Relaxed point defects in Al2GaSiZnN5 (P21)

Each is one defect in a periodic cell, named by the atoms that it adds and removes. Nearby atoms may have rearranged, and its site needn't be the most stable one. Unless it was free, the lattice is the bulk crystal's, which may come from another functional.

Hf in place of one Al atom (Al31Ga16HfN80Si16Zn16, charge -1), loosely relaxed in r2SCAN:
160
Lattice="6.2561 -10.0936 0.0028 6.2561 10.0936 0.0028 -1.5584 0 13.3551" pbc="T T T"
Al 6.254 -7.564 0.881
N 6.436 -5.679 0.879
Ga 3.138 -2.503 0.921
Al 6.249 -2.516 0.906
Ga 9.393 -2.507 0.92
N 2.981 -0.568 0.94
N 6.446 -0.637 0.882
N 9.237 -0.57 0.927
Ga 3.14 2.539 0.945
Al 6.284 2.545 0.93
Ga 9.389 2.543 0.887
N 6.448 4.43 0.886
N 2.978 4.48 0.948
N 9.234 4.483 0.933
Al 6.254 7.585 0.897
N 6.443 9.468 0.859
N 7.781 -3.289 1.647
N 1.518 1.757 1.639
N 7.784 6.814 1.649
Si 7.803 -5.032 1.75
Si 1.549 0.018 1.743
Si 7.815 0.017 1.746
N 7.806 1.759 1.656
Zn 4.717 -5.035 1.785
Zn 4.726 0.017 1.789
Zn 10.976 0.016 1.78
Zn 4.722 5.063 1.787
Si 7.813 5.074 1.751
N 4.736 -2.999 1.927
N 4.769 2.055 1.907
N 10.975 2.059 1.884
N 4.739 7.102 1.919
N 7.77 -5.518 3.438
N 1.51 -0.475 3.432
N 7.78 -0.469 3.433
N 7.778 4.583 3.439
Zn 1.531 -2.518 3.534
Zn 7.788 -2.51 3.531
Zn 1.514 2.514 3.528
Zn 7.798 2.534 3.527
Si 4.662 -7.551 3.553
N 4.709 -5.806 3.65
Si 4.704 -2.512 3.604
N 10.975 -0.756 3.64
Si 4.72 2.535 3.574
Si 4.7 7.596 3.595
N 4.733 -0.772 3.654
N 4.721 4.281 3.652
N 3.29 1.928 4.31
N 6.026 -8.201 4.377
Al 6.232 -5.052 4.433
Ga 3.131 -5.037 4.44
N 3.268 -3.084 4.433
N 9.521 -3.058 4.427
Al -0.026 0.009 4.435
Ga 3.133 -0.009 4.419
Al 6.244 0.002 4.428
Ga 9.392 0.004 4.442
N 6.102 1.897 4.447
N 9.507 1.968 4.425
Al 6.232 5.039 4.427
Ga 3.133 5.086 4.406
N 6.078 6.919 4.442
N 6.088 -3.163 4.459
Al 6.104 -7.578 6.152
N 6.266 -5.666 6.216
Al 3.152 -2.532 6.23
Al 6.232 -2.524 6.234
Al 9.393 -2.526 6.241
N -0.058 -0.713 6.17
N 6.296 -0.634 6.193
Al 6.267 2.516 6.229
Al 9.387 2.533 6.227
N 6.262 4.433 6.213
Al 6.198 7.525 6.221
N 3.117 -5.661 6.307
N 3.139 -0.636 6.299
N 9.37 -0.626 6.306
N 3.096 4.565 6.281
Hf 3.023 2.483 6.404
N 1.296 1.62 6.689
N 1.565 -3.148 7.042
N 7.843 1.901 7.049
N 4.625 -8.182 7.14
Al 4.716 -5.038 7.138
N 7.81 -3.119 7.066
Al 1.476 -0.127 7.068
Al 4.76 -0.058 7.133
Al 7.805 0.004 7.129
Al 10.969 0.001 7.118
Al 7.796 5.05 7.133
Al 7.776 -5.012 7.185
N 4.674 -3.133 7.16
N 4.829 1.807 7.176
Al 4.712 5.071 7.154
N 4.662 6.961 7.17
Ga 1.859 2.642 8.845
Al 4.779 -7.56 8.915
N 4.868 -5.657 8.911
Ga 1.557 -2.531 8.928
Al 4.699 -2.514 8.946
Ga 7.803 -2.516 8.943
N 1.446 -0.589 8.896
N 4.865 -0.643 8.912
N 7.685 -0.549 8.929
Al 4.621 2.518 8.936
Ga 7.818 2.522 8.924
N 4.863 4.423 8.916
N 7.684 4.487 8.926
Al 4.718 7.598 8.939
N 4.883 9.493 8.898
N 7.672 -5.465 8.997
N 0.098 1.806 9.62
N 6.198 -3.242 9.739
Si 0.043 0.064 9.716
N 6.223 1.775 9.697
N 6.226 6.807 9.704
Zn 3.159 -5.051 9.829
Si 6.237 -4.987 9.792
Zn 3.151 0.003 9.837
Si 6.247 0.033 9.756
Zn 9.424 0.017 9.824
Si 6.249 5.06 9.76
N 3.166 -2.999 9.937
N 9.438 -2.964 9.936
N 9.466 2.069 9.913
Zn 3.168 5.064 9.856
N 3.277 1.967 10.127
N 6.215 -0.46 11.437
N -0.021 -0.442 11.405
N 6.217 4.574 11.438
Zn 6.294 -7.556 11.506
N 6.208 -5.51 11.458
Si 3.142 -2.509 11.626
Zn 6.226 -2.491 11.593
Si 9.406 -2.496 11.622
Zn 6.224 2.529 11.555
Si 9.419 2.543 11.602
Zn 6.238 7.608 11.558
N 3.17 -5.808 11.721
N 3.177 -0.775 11.74
N 9.435 -0.754 11.721
Si 3.184 2.528 11.714
N 3.181 4.282 11.757
Ga 7.816 -5.036 12.449
N 1.709 -3.092 12.43
N 7.978 -3.09 12.431
Ga 1.568 0.025 12.442
Ga 7.818 0.021 12.431
Al 10.976 0.021 12.443
N 7.984 1.956 12.404
Ga 7.811 5.063 12.436
N 4.541 -8.191 12.464
Al 4.7 -5.042 12.469
N 4.508 -3.161 12.501
Al 4.709 0.015 12.471
N 1.725 1.957 12.476
Al 4.713 5.061 12.469
N 4.524 6.948 12.487
N 4.564 1.893 12.567

Hf in place of one Al atom (Al31Ga16HfN80Si16Zn16, atomic moments summing to 0.6 μB), loosely relaxed in r2SCAN:
160
Lattice="6.2561 -10.0936 0.0028 6.2561 10.0936 0.0028 -1.5584 0 13.3551" pbc="T T T"
N 3.025 -0.576 0.833
N 6.44 9.452 0.822
Al 6.257 -7.57 0.893
N 6.436 -5.684 0.873
Ga 3.147 -2.514 0.891
Al 6.246 -2.516 0.903
Ga 9.394 -2.519 0.921
N 6.436 -0.633 0.876
N 9.235 -0.578 0.943
Ga 3.153 2.525 0.903
Al 6.254 2.516 0.897
Ga 9.398 2.527 0.914
N 6.443 4.399 0.865
N 2.978 4.465 0.931
N 9.242 4.463 0.926
Al 6.253 7.566 0.887
N 7.78 -3.291 1.643
Si 1.6 -0.012 1.623
N 1.536 1.738 1.62
N 7.789 1.755 1.645
N 7.79 6.786 1.609
Si 7.808 -5.032 1.742
Si 7.802 0.012 1.749
Si 7.812 5.049 1.73
Zn 4.715 -5.017 1.778
Zn 4.705 0 1.814
Zn 10.981 0 1.767
Zn 4.723 5.041 1.779
N 4.731 -2.981 1.934
N 4.745 2.047 1.926
N 11.002 2.046 1.934
N 4.742 7.081 1.922
N 1.656 -0.601 3.228
N 7.775 -5.509 3.433
N 7.754 -0.465 3.44
N 7.777 4.588 3.431
Zn 1.568 -2.593 3.499
Zn 7.788 -2.517 3.533
Zn 7.794 2.536 3.529
Zn 1.597 2.554 3.503
Si 4.677 -7.502 3.588
N 4.702 -5.771 3.645
Si 4.689 -2.486 3.618
N 10.899 -0.799 3.636
Si 4.718 2.548 3.602
Si 4.674 7.557 3.599
N 4.682 -0.743 3.694
N 4.731 4.296 3.654
Al 6.232 -5.033 4.429
N 9.513 -3.102 4.448
Hf 0.144 0.026 4.435
Al 6.214 0.009 4.439
Ga 9.352 0.016 4.45
N 3.293 1.998 4.437
N 9.53 1.975 4.438
Ga 3.133 5.039 4.447
Al 6.241 5.058 4.43
N 6.095 -8.051 4.457
Ga 3.127 -5.029 4.45
N 3.27 -3.087 4.457
N 6.085 -3.141 4.461
Ga 3.058 0.03 4.528
N 6.102 1.904 4.46
N 6.088 6.964 4.466
N 6.275 -5.63 6.216
Al 6.23 -2.511 6.239
Al 9.399 -2.52 6.241
N 6.284 -0.605 6.216
Al 3.148 2.529 6.239
Al 6.232 2.536 6.236
Al 9.407 2.535 6.239
N 6.273 4.445 6.209
Al 6.242 -7.518 6.275
N 3.127 -5.668 6.313
Al 3.162 -2.532 6.261
N 9.367 -0.618 6.313
N 3.117 4.424 6.314
Al 6.212 7.522 6.281
N -0.045 -0.694 6.355
N 3.185 -0.67 6.405
Al 4.723 -5.033 7.135
Al 7.805 -5.028 7.137
N 1.574 -3.164 7.056
N 7.826 -3.136 7.058
Al 1.568 0.014 7.078
Al 7.797 0.011 7.134
N 1.572 1.924 7.072
N 7.831 1.909 7.053
Al 4.711 5.039 7.134
Al 7.805 5.044 7.135
N 4.678 -8.179 7.153
N 4.692 -3.145 7.163
Al 4.747 0.006 7.154
Al 10.934 0.003 7.18
N 4.684 1.916 7.155
N 4.651 6.936 7.169
Al 4.713 -7.565 8.936
N 4.864 -5.678 8.904
N 7.683 -5.6 8.93
Ga 1.562 -2.504 8.914
Al 4.718 -2.517 8.933
Ga 7.815 -2.515 8.927
N 1.428 -0.55 8.905
N 4.88 -0.631 8.921
N 7.686 -0.559 8.928
Ga 1.565 2.536 8.934
Al 4.718 2.523 8.934
Ga 7.816 2.529 8.925
N 4.863 4.411 8.906
N 7.683 4.48 8.926
Al 4.705 7.568 8.941
N 4.838 9.462 8.932
N 6.23 -3.287 9.708
Si -0.003 0.014 9.738
N -0.03 1.759 9.696
N 6.234 1.756 9.705
N 6.23 6.804 9.693
Zn 3.156 -5.044 9.825
Si 6.251 -5.029 9.759
Zn 3.159 0.001 9.804
Si 6.259 0.013 9.769
Zn 9.399 0.006 9.843
Zn 3.158 5.047 9.829
Si 6.252 5.06 9.754
N 3.177 -2.999 9.914
N 9.425 -3 9.931
N 3.182 2.053 9.924
N 9.43 2.054 9.926
N 6.214 -5.526 11.434
N -0.037 -0.482 11.41
N 6.224 -0.48 11.444
N 6.216 4.564 11.429
Zn 6.233 -7.563 11.563
Si 3.152 -2.515 11.601
Zn 6.233 -2.519 11.575
Si 9.398 -2.517 11.617
Si 3.153 2.536 11.609
Zn 6.235 2.527 11.57
Si 9.402 2.536 11.615
Zn 6.235 7.574 11.561
N 3.174 -5.818 11.713
N 3.194 -0.775 11.685
N 9.418 -0.775 11.716
N 3.174 4.277 11.715
Ga 7.815 -5.043 12.438
N 1.722 -3.107 12.404
N 7.972 -3.104 12.43
Ga 1.581 0.011 12.37
Ga 7.815 0.004 12.447
Al 10.957 0.001 12.425
N 7.977 1.943 12.425
N 1.721 1.951 12.406
Ga 7.816 5.051 12.43
N 4.515 -8.209 12.481
Al 4.703 -5.045 12.458
N 4.513 -3.162 12.49
Al 4.705 -0.002 12.458
N 4.517 1.882 12.485
Al 4.706 5.045 12.454
N 4.514 6.927 12.478

Hf in place of one Al atom (Al63Ga32HfN160Si32Zn32, charge +1), relaxed in r2SCAN:
320
Lattice="12.5121 -10.0936 0.0056 -12.5121 -10.0936 -0.0056 1.5584 -10.0936 -13.3551" pbc="T T T"
Al 1.559 -27.754 -12.463
N 1.742 -25.873 -12.481
Al -4.697 -22.712 -12.465
Al 1.554 -22.705 -12.455
Al 7.805 -22.712 -12.454
N -7.934 -20.769 -12.484
N -4.505 -20.827 -12.492
N 1.744 -20.821 -12.478
N 7.996 -20.826 -12.48
Ga -7.799 -17.652 -12.456
Al -4.699 -17.665 -12.464
Al 1.555 -17.666 -12.458
Al 7.808 -17.664 -12.454
N -4.515 -15.779 -12.486
N 1.746 -15.78 -12.486
N 8.002 -15.779 -12.48
Ga -1.568 -12.618 -12.454
Al 1.554 -12.629 -12.468
Ga 4.715 -12.618 -12.457
N 1.753 -10.735 -12.481
N -1.714 -25.811 -12.422
N 4.541 -25.81 -12.419
Ga -1.556 -22.699 -12.439
Ga 4.699 -22.701 -12.436
N -1.711 -20.76 -12.422
N 4.541 -20.762 -12.415
N 10.788 -20.769 -12.427
Ga -1.557 -17.658 -12.44
Ga 4.702 -17.659 -12.437
Ga 10.948 -17.652 -12.442
N -1.719 -15.718 -12.424
N 4.545 -15.719 -12.422
N -3.167 -23.48 -11.716
N 3.086 -23.478 -11.713
Si -9.343 -20.182 -11.686
N -9.417 -18.441 -11.727
N -3.169 -18.434 -11.718
N 3.088 -18.43 -11.712
N 9.344 -18.434 -11.708
N -3.172 -13.388 -11.716
N 3.093 -13.39 -11.733
Si -3.143 -25.221 -11.614
Zn 0.022 -25.21 -11.575
Si 3.113 -25.218 -11.614
Zn -6.215 -20.185 -11.579
Si -3.138 -20.176 -11.616
Zn 0.027 -20.178 -11.561
Si 3.113 -20.173 -11.608
Zn 6.279 -20.182 -11.559
Si 9.36 -20.176 -11.613
Zn 0.024 -15.157 -11.574
Zn -6.23 -15.133 -11.567
Si -3.146 -15.132 -11.615
Si 3.117 -15.134 -11.619
Zn 6.285 -15.138 -11.562
Zn 0.003 -10.079 -11.626
N 0.042 -23.181 -11.428
N 6.296 -23.19 -11.425
N -6.212 -18.145 -11.434
N 0.043 -18.137 -11.429
N 6.299 -18.144 -11.426
N 12.558 -18.141 -11.417
N 0.037 -13.113 -11.444
N 6.302 -13.098 -11.43
N 3.231 -10.616 -10.006
N 3.08 -25.697 -9.92
N -3.163 -20.653 -9.924
N 3.08 -20.652 -9.918
N 9.311 -20.66 -9.921
Zn -9.368 -17.626 -9.861
N -3.181 -15.615 -9.924
N 3.08 -15.593 -9.919
N 9.337 -15.607 -9.917
Zn 3.144 -12.675 -9.853
Zn -3.152 -22.701 -9.832
Si 0.006 -22.688 -9.752
Zn 3.099 -22.7 -9.826
Si 6.256 -22.695 -9.75
Zn -3.154 -17.664 -9.832
Zn 3.1 -17.654 -9.826
Si -6.244 -17.647 -9.76
Si 0.007 -17.643 -9.753
Si 6.26 -17.648 -9.751
Zn 9.342 -17.649 -9.826
Si 12.486 -17.599 -9.759
Si -0.045 -12.653 -9.774
Zn -3.172 -12.62 -9.831
Si 6.277 -12.609 -9.754
N -0.103 -10.901 -9.755
N 0.01 -25.967 -9.7
N -6.192 -20.958 -9.708
N 6.273 -20.951 -9.691
N 0.03 -20.945 -9.692
N -6.234 -15.906 -9.697
N 0.028 -15.894 -9.692
N 6.285 -15.904 -9.692
Hf 1.561 -10.124 -8.956
Al 1.539 -25.218 -8.926
N -1.427 -23.257 -8.918
N 1.395 -23.332 -8.898
N 4.825 -23.268 -8.917
Al -4.689 -20.181 -8.928
Ga -1.554 -20.174 -8.917
Al 1.545 -20.175 -8.925
Ga 4.689 -20.175 -8.913
Al 7.779 -20.182 -8.922
N -4.861 -18.292 -8.902
N 1.396 -18.282 -8.899
N 7.649 -18.291 -8.895
N -7.68 -18.228 -8.923
N -1.425 -18.217 -8.92
N 4.828 -18.218 -8.919
N 11.084 -18.216 -8.911
Ga -1.575 -15.158 -8.91
Ga -7.815 -15.125 -8.916
Al -4.717 -15.137 -8.929
Al 1.542 -15.123 -8.927
Ga 4.703 -15.141 -8.91
Al 7.8 -15.137 -8.922
Ga 10.938 -15.11 -8.907
N -4.868 -13.246 -8.901
N -1.447 -13.202 -8.913
N 1.389 -13.192 -8.9
N 4.845 -13.181 -8.912
N 7.659 -13.248 -8.896
Ga -1.638 -10.069 -8.904
Ga 4.776 -10.085 -8.909
N 1.393 -8.096 -8.891
N -4.682 -15.747 -7.151
N -4.68 -10.7 -7.151
Al -1.548 -22.691 -7.123
Al 1.535 -22.692 -7.123
N -4.676 -20.793 -7.15
N 1.578 -20.787 -7.148
Al -7.803 -17.651 -7.124
Al -4.722 -17.653 -7.126
Al -1.551 -17.66 -7.122
Al 4.71 -17.656 -7.122
Al 7.789 -17.652 -7.12
Al 1.534 -17.647 -7.124
N -10.938 -15.722 -7.145
N 1.576 -15.73 -7.149
N 7.836 -15.746 -7.144
Al 1.524 -12.662 -7.075
Al -7.805 -12.602 -7.128
Al -4.727 -12.608 -7.126
Al -1.559 -12.619 -7.12
Al 4.714 -12.618 -7.117
Al 7.794 -12.607 -7.121
Al -1.554 -7.548 -7.117
Al 1.531 -7.513 -7.08
N -1.573 -20.796 -7.047
N 4.682 -20.8 -7.045
N -7.833 -15.759 -7.05
N -1.579 -15.764 -7.042
N 4.685 -15.759 -7.043
N 10.939 -15.75 -7.041
N -1.574 -10.713 -7.047
N 1.569 -10.744 -7.034
N 4.679 -10.713 -7.044
N -3.128 -18.282 -6.309
N 3.131 -18.275 -6.309
N -9.38 -13.227 -6.314
N -3.131 -13.236 -6.308
N 3.138 -13.243 -6.298
N 9.389 -13.231 -6.305
N -3.124 -8.189 -6.311
N 3.125 -8.193 -6.308
N -0.021 -23.306 -6.208
Al -3.149 -20.177 -6.23
Al 0.026 -20.171 -6.232
Al 3.105 -20.173 -6.232
Al 6.278 -20.175 -6.228
N -6.279 -18.272 -6.212
N -0.019 -18.264 -6.207
N 6.238 -18.269 -6.206
Al -9.402 -15.118 -6.231
Al -6.233 -15.129 -6.233
Al -3.156 -15.135 -6.229
Al 0.014 -15.143 -6.222
Al 3.111 -15.141 -6.223
Al 6.283 -15.131 -6.226
Al 9.36 -15.127 -6.224
Al 12.529 -15.112 -6.219
N -6.278 -13.223 -6.214
N -0.038 -13.235 -6.193
N 6.24 -13.224 -6.204
Al -3.161 -10.085 -6.227
Al -0.013 -10.079 -6.171
Al 3.133 -10.083 -6.174
Al 6.288 -10.084 -6.224
N -0.023 -8.176 -6.203
N 0.162 -20.811 -4.458
N -6.093 -15.77 -4.46
N 0.16 -15.771 -4.45
N 6.42 -15.768 -4.454
N -6.087 -10.723 -4.464
N 6.417 -10.722 -4.453
N 0.162 -5.671 -4.456
Al 0.014 -22.701 -4.429
N 2.986 -20.744 -4.437
Al -6.242 -17.659 -4.43
Ga -3.138 -17.657 -4.44
Al 0.014 -17.662 -4.426
Ga 3.12 -17.658 -4.437
Al 6.273 -17.659 -4.427
N -3.273 -15.702 -4.436
N 2.984 -15.702 -4.43
N 9.241 -15.699 -4.431
Ga -9.391 -12.605 -4.445
Al -6.24 -12.614 -4.435
Ga -3.14 -12.612 -4.437
Al 0.006 -12.619 -4.41
Ga 3.123 -12.616 -4.421
Al 6.272 -12.615 -4.424
Ga 9.375 -12.609 -4.435
N -3.269 -10.655 -4.436
N 0.152 -10.725 -4.423
N 2.99 -10.658 -4.404
N 9.239 -10.653 -4.431
Ga -3.138 -7.56 -4.438
Al 0.011 -7.559 -4.415
Ga 3.12 -7.557 -4.425
N 2.984 -5.606 -4.435
N -4.726 -18.43 -3.664
N 1.532 -18.428 -3.661
N -10.98 -13.38 -3.671
N -4.726 -13.383 -3.664
N 1.53 -13.383 -3.657
N 7.788 -13.382 -3.659
N -4.723 -8.335 -3.666
N 1.53 -8.335 -3.66
Si 1.553 -20.171 -3.609
Si -4.705 -15.127 -3.604
Si 1.551 -15.128 -3.6
Si 7.808 -15.125 -3.599
Si -4.702 -10.079 -3.605
Si 1.551 -10.079 -3.583
Si 7.808 -10.079 -3.6
Si 1.553 -5.029 -3.602
Zn -1.543 -20.184 -3.531
Zn -7.796 -15.137 -3.532
Zn -1.548 -15.141 -3.523
Zn 4.717 -15.14 -3.524
Zn -7.79 -10.088 -3.545
Zn -1.557 -10.089 -3.505
Zn 4.723 -10.09 -3.506
Zn -1.545 -5.04 -3.527
N -1.525 -18.135 -3.433
N 4.735 -18.133 -3.436
N -7.778 -13.09 -3.446
N -1.53 -13.091 -3.427
N 4.736 -13.09 -3.428
N 10.989 -13.084 -3.431
N -1.526 -8.039 -3.432
N 4.733 -8.042 -3.431
N -4.739 -15.622 -1.929
N 1.516 -15.619 -1.924
N -10.994 -10.575 -1.939
N -4.735 -10.574 -1.93
N 1.516 -10.573 -1.913
N 7.769 -10.576 -1.925
N -4.74 -5.528 -1.93
N 1.517 -5.527 -1.928
Zn 1.533 -17.656 -1.795
Si -7.803 -12.61 -1.757
Zn -4.721 -12.612 -1.796
Zn 1.532 -12.612 -1.785
Zn 7.786 -12.615 -1.792
Zn -4.722 -7.566 -1.796
Zn 1.533 -7.565 -1.787
Zn 7.787 -7.565 -1.791
Zn 1.538 -2.521 -1.797
Si -1.555 -17.654 -1.744
Si 4.706 -17.65 -1.747
Si -1.557 -12.608 -1.737
Si 4.703 -12.608 -1.737
Si 10.957 -12.607 -1.742
N -7.769 -10.868 -1.664
Si -1.556 -7.558 -1.741
Si 4.703 -7.56 -1.739
N -1.528 -15.913 -1.635
N 4.729 -15.909 -1.637
N -1.529 -10.866 -1.63
N 4.728 -10.867 -1.629
N 10.984 -10.865 -1.633
N -1.529 -5.816 -1.64
N 4.731 -5.819 -1.639
N -9.233 -13.198 -0.951
Ga -9.378 -10.083 -0.966
Al 0.009 -20.188 -0.91
N -0.185 -18.305 -0.871
N -2.983 -18.243 -0.935
N 3.276 -18.238 -0.942
Al -6.249 -15.142 -0.902
Ga -3.144 -15.132 -0.919
Al 0.005 -15.139 -0.898
Ga 3.116 -15.132 -0.917
Al 6.262 -15.141 -0.896
N -6.438 -13.258 -0.878
N -0.185 -13.255 -0.868
N 6.073 -13.257 -0.867
N -2.985 -13.195 -0.931
N 3.273 -13.194 -0.931
N 9.528 -13.196 -0.937
Al -6.245 -10.095 -0.907
Ga -3.142 -10.085 -0.915
Al 0.004 -10.093 -0.891
Ga 3.116 -10.087 -0.909
Al 6.261 -10.095 -0.894
Ga 9.364 -10.087 -0.926
N -6.44 -8.21 -0.878
N -0.185 -8.208 -0.872
N 6.073 -8.21 -0.868
N -2.983 -8.146 -0.935
N 3.275 -8.148 -0.933
Ga -3.144 -5.043 -0.921
Al 0.006 -5.049 -0.902
Ga 3.118 -5.044 -0.92
N -0.183 -3.162 -0.878

Hf in place of one Al atom (Al31Ga16HfN80Si16Zn16, charge +1), loosely relaxed in HSE06:
160
Lattice="6.2561 -10.0936 0.0028 6.2561 10.0936 0.0028 -1.5584 0 13.3551" pbc="T T T"
Al 6.256 -7.571 0.897
N 6.442 -5.689 0.872
Ga 3.154 -2.522 0.898
Al 6.253 -2.526 0.898
Ga 9.39 -2.524 0.91
N 3.012 -0.586 0.878
N 6.446 -0.64 0.864
N 9.226 -0.586 0.922
Ga 3.151 2.53 0.903
Al 6.254 2.518 0.898
Ga 9.394 2.53 0.912
N 6.444 4.403 0.869
N 2.975 4.462 0.925
N 9.236 4.462 0.928
Al 6.252 7.556 0.896
N 6.451 9.45 0.879
N 7.787 -3.299 1.639
N 1.539 1.74 1.63
N 7.791 1.75 1.642
N 7.795 6.792 1.622
Si 7.809 -5.038 1.738
Si 1.606 0.001 1.677
Si 7.806 0.009 1.737
Zn 10.955 0.009 1.733
Si 7.812 5.051 1.734
Zn 4.72 -5.034 1.777
Zn 4.732 0.002 1.78
Zn 4.72 5.031 1.78
N 4.738 -2.996 1.928
N 4.738 2.05 1.931
N 10.998 2.047 1.943
N 4.732 7.077 1.921
N 7.778 -5.513 3.433
N 1.666 -0.513 3.354
N 7.768 -0.467 3.428
N 7.779 4.598 3.435
Zn 1.58 -2.579 3.501
Zn 7.789 -2.526 3.525
Zn 7.789 2.54 3.524
Zn 1.582 2.554 3.499
Si 4.675 -7.508 3.596
Si 4.715 -2.512 3.604
N 10.857 -0.808 3.613
Si 4.712 2.546 3.605
Si 4.658 7.537 3.59
N 4.705 -5.783 3.658
N 4.75 -0.77 3.655
N 4.719 4.29 3.669
Ga 3.131 -5.028 4.45
Al 6.236 -5.04 4.429
N 3.284 -3.081 4.445
Hf 0.002 -0.034 4.402
Ga 3.214 0.012 4.445
Al 6.246 0.009 4.43
N 3.28 1.96 4.439
N 9.531 1.969 4.444
Ga 3.126 5.038 4.45
Al 6.238 5.062 4.428
N 6.088 -8.105 4.47
N 6.094 -3.153 4.463
N 9.513 -3.109 4.451
Ga 9.323 0.024 4.453
N 6.093 1.902 4.462
N 6.086 6.992 4.46
N 6.271 -5.632 6.215
Al 3.153 -2.513 6.237
Al 6.229 -2.513 6.237
Al 9.4 -2.518 6.241
N 6.277 -0.604 6.205
Al 3.15 2.532 6.238
Al 6.229 2.541 6.237
Al 9.404 2.543 6.243
N 6.273 4.456 6.206
Al 6.226 -7.516 6.28
N 3.124 -5.657 6.309
N 0.01 -0.648 6.319
N 3.118 -0.608 6.306
N 9.377 -0.611 6.308
N 3.114 4.426 6.312
Al 6.22 7.525 6.283
N 1.566 1.903 7.049
Al 4.718 -5.022 7.133
Al 7.799 -5.026 7.136
N 1.58 -3.143 7.058
N 7.828 -3.132 7.057
Al 4.73 0.013 7.13
Al 7.792 0.014 7.136
N 7.829 1.913 7.052
Al 4.712 5.045 7.134
Al 7.804 5.052 7.136
N 4.673 -8.178 7.159
N 4.675 -3.121 7.155
Al 1.571 0.013 7.182
Al 10.94 0.014 7.188
N 4.675 1.919 7.153
N 4.659 6.952 7.167
Al 4.709 -7.564 8.945
N 4.862 -5.677 8.899
N 7.678 -5.614 8.921
Ga 1.564 -2.526 8.932
Al 4.715 -2.521 8.935
Ga 7.814 -2.518 8.925
N 1.427 -0.572 8.946
N 4.864 -0.629 8.896
N 7.681 -0.566 8.922
Ga 1.56 2.532 8.93
Al 4.714 2.524 8.935
Ga 7.814 2.527 8.925
N 4.861 4.413 8.902
N 7.679 4.477 8.922
Al 4.705 7.564 8.949
N 4.851 9.458 8.929
N 6.232 -3.293 9.693
N -0.026 1.752 9.689
N 6.232 1.754 9.693
N 6.232 6.798 9.693
Zn 3.155 -5.051 9.833
Si 6.249 -5.034 9.753
Si -0.009 0.01 9.762
Zn 3.168 0.001 9.834
Si 6.251 0.013 9.75
Zn 3.154 5.045 9.833
Si 6.25 5.055 9.753
N 3.176 -2.998 9.924
N 9.42 -2.995 9.934
Zn 9.4 0 9.851
N 3.171 2.055 9.924
N 9.424 2.054 9.932
N 6.219 -5.528 11.427
N -0.035 -0.481 11.432
N 6.221 -0.481 11.423
N 6.221 4.566 11.428
Zn 6.233 -7.57 11.568
Si 3.153 -2.521 11.612
Zn 6.233 -2.526 11.565
Si 9.399 -2.521 11.623
Si 3.15 2.532 11.614
Zn 6.235 2.522 11.566
Si 9.402 2.529 11.622
Zn 6.236 7.566 11.568
N 3.17 -5.826 11.722
N 3.182 -0.781 11.709
N 9.423 -0.78 11.734
N 3.169 4.271 11.721
Ga 7.814 -5.045 12.436
N 1.726 -3.112 12.417
N 7.975 -3.11 12.429
Ga 1.576 0.006 12.405
Al 4.709 -0.005 12.45
Ga 7.809 0.002 12.432
N 1.724 1.941 12.419
N 7.979 1.937 12.432
Ga 7.816 5.048 12.435
N 4.513 -8.217 12.492
Al 4.706 -5.053 12.454
N 4.516 -3.169 12.488
Al 10.962 -0.008 12.456
N 4.515 1.88 12.487
Al 4.706 5.04 12.453
N 4.514 6.926 12.487
